Relaxed structures: Sc3SiC

In Sc3SiC, one Si atom in 7 was replaced by Ni, In or Sn. All runs used one cell of 35 atoms, in which the atoms and the lattice relaxed.

Ni substituting for Si in Sc3SiC (Pm-3m), 1 in 7, relaxed in r2SCAN:
{"group": "R-3", "cell": {"a": 16.552, "c": 7.659}, "sites": [["C", "3b", 0, 0, 0.5], ["C", "18f", 0.0478, 0.8089, 0.1668], ["Ni", "3a", 0, 0, 0], ["Sc", "9e", 0, 0.5, 0], ["Sc", "18f", 0.0218, 0.905, 0.329], ["Sc", "18f", 0.0228, 0.4052, 0.3376], ["Sc", "18f", 0.0688, 0.2092, 0.003], ["Si", "18f", 0.0479, 0.8091, 0.6652]]}

Ni substituting for Si in Sc3SiC (Pm-3m), 1 in 7, relaxed in PBEsol:
{"group": "R-3", "cell": {"a": 16.41, "c": 7.593}, "sites": [["C", "3b", 0, 0, 0.5], ["C", "18f", 0.0478, 0.8089, 0.1668], ["Ni", "3a", 0, 0, 0], ["Sc", "9e", 0, 0.5, 0], ["Sc", "18f", 0.0221, 0.905, 0.3293], ["Sc", "18f", 0.0229, 0.4051, 0.3371], ["Sc", "18f", 0.069, 0.2097, 0.0027], ["Si", "18f", 0.048, 0.809, 0.6649]]}

In substituting for Si in Sc3SiC (Pm-3m), 1 in 7, relaxed in r2SCAN:
{"group": "R-3", "cell": {"a": 16.597, "c": 7.684}, "sites": [["C", "3b", 0, 0, 0.5], ["C", "18f", 0.0478, 0.8091, 0.1669], ["In", "3a", 0, 0, 0], ["Sc", "9e", 0, 0.5, 0], ["Sc", "18f", 0.0243, 0.4045, 0.3315], ["Sc", "18f", 0.0248, 0.9042, 0.3365], ["Sc", "18f", 0.0728, 0.2173, 0.9987], ["Si", "18f", 0.0476, 0.8096, 0.6669]]}

In substituting for Si in Sc3SiC (Pm-3m), 1 in 7, relaxed in PBEsol:
{"group": "R-3", "cell": {"a": 16.453, "c": 7.617}, "sites": [["C", "3b", 0, 0, 0.5], ["C", "18f", 0.0477, 0.8092, 0.1667], ["In", "3a", 0, 0, 0], ["Sc", "9e", 0, 0.5, 0], ["Sc", "18f", 0.0243, 0.4045, 0.3316], ["Sc", "18f", 0.0248, 0.9041, 0.3368], ["Sc", "18f", 0.0729, 0.2175, 0.9988], ["Si", "18f", 0.0476, 0.8097, 0.6671]]}

Sn substituting for Si in Sc3SiC (Pm-3m), 1 in 7, relaxed in r2SCAN:
{"group": "R-3", "cell": {"a": 16.587, "c": 7.679}, "sites": [["C", "3b", 0, 0, 0.5], ["C", "18f", 0.0477, 0.8093, 0.1668], ["Sc", "9e", 0, 0.5, 0], ["Sc", "18f", 0.0244, 0.4045, 0.3312], ["Sc", "18f", 0.0251, 0.9042, 0.3371], ["Sc", "18f", 0.0731, 0.2179, 0.9984], ["Si", "18f", 0.0476, 0.8096, 0.6669], ["Sn", "3a", 0, 0, 0]]}

Sn substituting for Si in Sc3SiC (Pm-3m), 1 in 7, relaxed in PBEsol:
{"group": "R-3", "cell": {"a": 16.443, "c": 7.612}, "sites": [["C", "3b", 0, 0, 0.5], ["C", "18f", 0.0477, 0.8094, 0.1667], ["Sc", "9e", 0, 0.5, 0], ["Sc", "18f", 0.0243, 0.4045, 0.3313], ["Sc", "18f", 0.025, 0.9041, 0.3372], ["Sc", "18f", 0.0731, 0.2179, 0.9986], ["Si", "18f", 0.0476, 0.8096, 0.6671], ["Sn", "3a", 0, 0, 0]]}
